Relaxed structures: I-42d CuAlS2(110) on F-43m CdS(110)

2 cells of CuAlS2(110) on 3 of CdS(110), with [1-10] along [1-1-2]; the film is strained by −2.8% and −3.8% in the plane and +2.9% along its normal. The learned potential PET-MAD placed the film on the substrate, for up to three pairs of terminations. DFT then relaxed up to 6 Å on each side of the interface, with the rest of the substrate held and the rest of the film rigid, and the same atoms of each slab alone.

The interface (20 Al, 33 Cd, 20 Cu and 73 S atoms), relaxed in r2SCAN+rVV10:
146
Lattice="4.1451 5.862 0 -8.2902 5.862 0 0 0 56" pbc="T T F"
S -2.065 1.59 7.588
S -6.21 7.452 7.588
S -2.065 7.452 7.588
Cd 0.007 0.443 8.237
Cd -4.138 6.305 8.237
Cd 0.007 6.305 8.237
Cd -2.067 2.965 9.685
Cd 2.078 2.965 9.685
Cd -2.067 8.827 9.685
S -4.14 4.418 9.854
S 0.005 4.418 9.854
S -4.14 10.28 9.854
S -2.069 1.511 11.825
S -6.214 7.373 11.825
S -2.069 7.373 11.825
Cd 0.003 0.048 11.919
Cd -4.142 5.91 11.919
Cd 0.003 5.91 11.919
Cd -2.072 2.931 13.93
Cd 2.072 2.931 13.93
S -4.145 4.396 13.93
S 0 4.397 13.93
Cd -2.072 8.793 13.93
S -4.145 10.258 13.93
Cd 0 0 16.002
S -2.073 1.466 16.002
Cd -4.145 5.862 16.002
Cd 0 5.862 16.002
S -6.218 7.327 16.002
S -2.073 7.328 16.002
Cd -2.072 2.931 18.075
Cd 2.072 2.931 18.075
S -4.145 4.396 18.075
S 0 4.397 18.075
Cd -2.072 8.793 18.075
S -4.145 10.258 18.075
Cd 0 0 20.147
S -2.073 1.466 20.147
Cd -4.145 5.862 20.147
Cd 0 5.862 20.147
S -6.218 7.327 20.147
S -2.073 7.328 20.147
Cd -2.072 2.931 22.22
Cd 2.072 2.931 22.22
S -4.145 4.396 22.22
S 0 4.397 22.22
Cd -2.072 8.793 22.22
S -4.145 10.258 22.22
Cd -0.005 5.933 24.249
S -6.21 7.245 24.166
Cd -0.029 0.028 24.263
Cd -4.135 5.781 24.334
S -2.112 7.327 24.323
S -2.068 1.533 24.355
Cd 1.831 3.015 26.078
S -4.237 10.089 26.159
S -4.138 4.288 26.437
S -0.1 4.622 26.431
Cd -2.117 8.768 26.423
Cd -1.958 2.918 26.516
Cd -4.456 6.232 27.985
S -6.572 7.404 28.017
Cd -4.017 11.385 28.261
S 2.274 7.099 28.449
Cd -0.114 5.929 28.647
S -2.334 7.419 28.655
S -1.542 4.459 30.365
Al -1.574 2.247 30.532
S -3.418 10.376 30.511
Al -3.222 8.185 30.686
S -5.324 7.453 30.849
S 0.465 7.533 30.96
Cu -5.722 5.319 31.322
Cu 0.231 5.296 31.358
S -0.335 1.63 32.389
Cu -2.137 5.183 32.483
Cu -4.257 11.091 32.523
Al -6.48 8.156 32.596
S 1.83 4.536 32.693
S -2.412 7.46 32.682
S -4.328 4.54 32.831
Al -0.334 8.184 32.895
Cu -1.185 2.266 34.449
S -1.316 4.537 34.584
Al 0.803 5.212 34.583
Al -5.447 5.287 34.622
S -5.56 7.498 34.557
Cu -3.402 8.165 34.611
S -3.418 10.431 34.574
S 0.808 7.437 34.651
S -0.311 1.597 36.533
S -4.442 4.544 36.479
S 1.775 4.544 36.479
Al -2.328 5.236 36.505
S -2.384 7.459 36.533
Cu -6.45 8.147 36.505
Cu -0.233 8.147 36.505
Al -4.401 11.098 36.505
Al -1.292 2.306 38.425
S -1.346 4.529 38.398
Cu -5.411 5.218 38.422
Cu 0.806 5.218 38.422
Al -3.365 8.168 38.425
S -3.419 10.391 38.398
S -5.479 7.476 38.451
S 0.739 7.476 38.451
S -0.297 1.613 40.317
Cu -2.305 5.216 40.343
S -2.37 7.475 40.317
Al -6.473 8.167 40.343
Al -0.256 8.167 40.343
Cu -4.378 11.078 40.343
S -4.456 4.528 40.371
S 1.761 4.528 40.371
S -5.491 7.46 42.236
S 0.726 7.46 42.236
Cu -1.266 2.287 42.26
S -1.334 4.545 42.289
Al -5.437 5.237 42.263
Al 0.78 5.237 42.263
Cu -3.339 8.149 42.26
S -3.406 10.407 42.289
S -0.33 1.611 44.196
S -4.442 4.561 44.185
S 1.776 4.561 44.185
Al -2.318 5.253 44.17
S -2.403 7.473 44.196
Cu -6.464 8.154 44.17
Cu -0.246 8.154 44.17
Al -4.39 11.115 44.17
S -1.257 4.525 46.003
S -3.329 10.387 46.003
Al -1.349 2.288 46.108
S -5.515 7.398 46.097
S 0.702 7.398 46.097
Al -3.421 8.15 46.108
Cu -5.24 5.061 46.335
Cu 0.977 5.062 46.335
Cu -2.699 5.388 47.407
Cu 3.518 5.388 47.407
Al 1.493 2.719 47.482
Al -0.58 8.581 47.482
S -0.371 1.683 48.014
S -2.444 7.545 48.014
S -4.46 4.61 48.43
S 1.757 4.61 48.43

The strained slab of I-42d CuAlS2(110) alone (20 Al, 20 Cu and 40 S atoms), relaxed in r2SCAN+rVV10:
80
Lattice="4.1451 5.862 0 -8.2902 5.862 0 0 0 32" pbc="T T F"
S -1.37 4.613 6.931
S -3.443 10.476 6.932
S -5.56 7.536 7.35
S 0.657 7.536 7.35
Al -1.615 2.71 7.875
Cu -5.811 5.369 7.945
Cu 0.407 5.369 7.945
Al -3.688 8.572 7.875
Cu -2.148 5.075 9.026
Cu -4.22 10.936 9.027
S -0.344 1.527 9.273
S -2.416 7.389 9.273
Al -6.536 8.138 9.262
Al -0.318 8.138 9.262
S -4.38 4.515 9.374
S 1.838 4.515 9.374
Cu -1.297 2.285 11.206
S -1.35 4.553 11.195
Al -5.443 5.241 11.213
Al 0.775 5.241 11.213
S -5.527 7.463 11.176
S 0.691 7.463 11.176
Cu -3.37 8.147 11.206
S -3.422 10.414 11.195
S -0.328 1.586 13.148
S -4.459 4.533 13.094
S 1.759 4.533 13.094
Al -2.345 5.225 13.12
S -2.4 7.448 13.148
Cu -6.467 8.136 13.119
Cu -0.249 8.136 13.119
Al -4.417 11.087 13.12
Al -1.309 2.295 15.04
S -1.363 4.518 15.013
Cu -5.428 5.207 15.037
Cu 0.79 5.207 15.037
Al -3.381 8.157 15.04
S -3.435 10.38 15.013
S -5.495 7.465 15.066
S 0.722 7.465 15.066
S -0.314 1.602 16.932
S -2.386 7.464 16.932
S -4.473 4.517 16.985
S 1.745 4.517 16.985
Cu -2.322 5.205 16.957
Al -6.49 8.156 16.958
Al -0.272 8.156 16.958
Cu -4.394 11.067 16.957
Cu -1.282 2.276 18.875
S -1.35 4.534 18.904
Al -5.454 5.226 18.878
Al 0.764 5.226 18.878
S -5.508 7.449 18.851
S 0.71 7.449 18.851
Cu -3.355 8.138 18.875
S -3.423 10.396 18.904
S -0.346 1.6 20.81
S -4.458 4.549 20.8
S 1.759 4.549 20.8
Al -2.334 5.242 20.785
S -2.419 7.462 20.81
Cu -6.48 8.143 20.785
Cu -0.263 8.143 20.785
Al -4.407 11.104 20.785
S -1.273 4.514 22.618
S -3.346 10.376 22.618
Al -1.365 2.277 22.722
S -5.532 7.387 22.712
S 0.686 7.387 22.712
Al -3.438 8.139 22.722
Cu -5.257 5.05 22.95
Cu 0.961 5.05 22.95
Cu -2.716 5.377 24.022
Cu 3.502 5.377 24.022
Al 1.477 2.708 24.096
Al -0.596 8.57 24.096
S -0.388 1.672 24.629
S -2.46 7.534 24.629
S -4.477 4.599 25.045
S 1.741 4.599 25.045
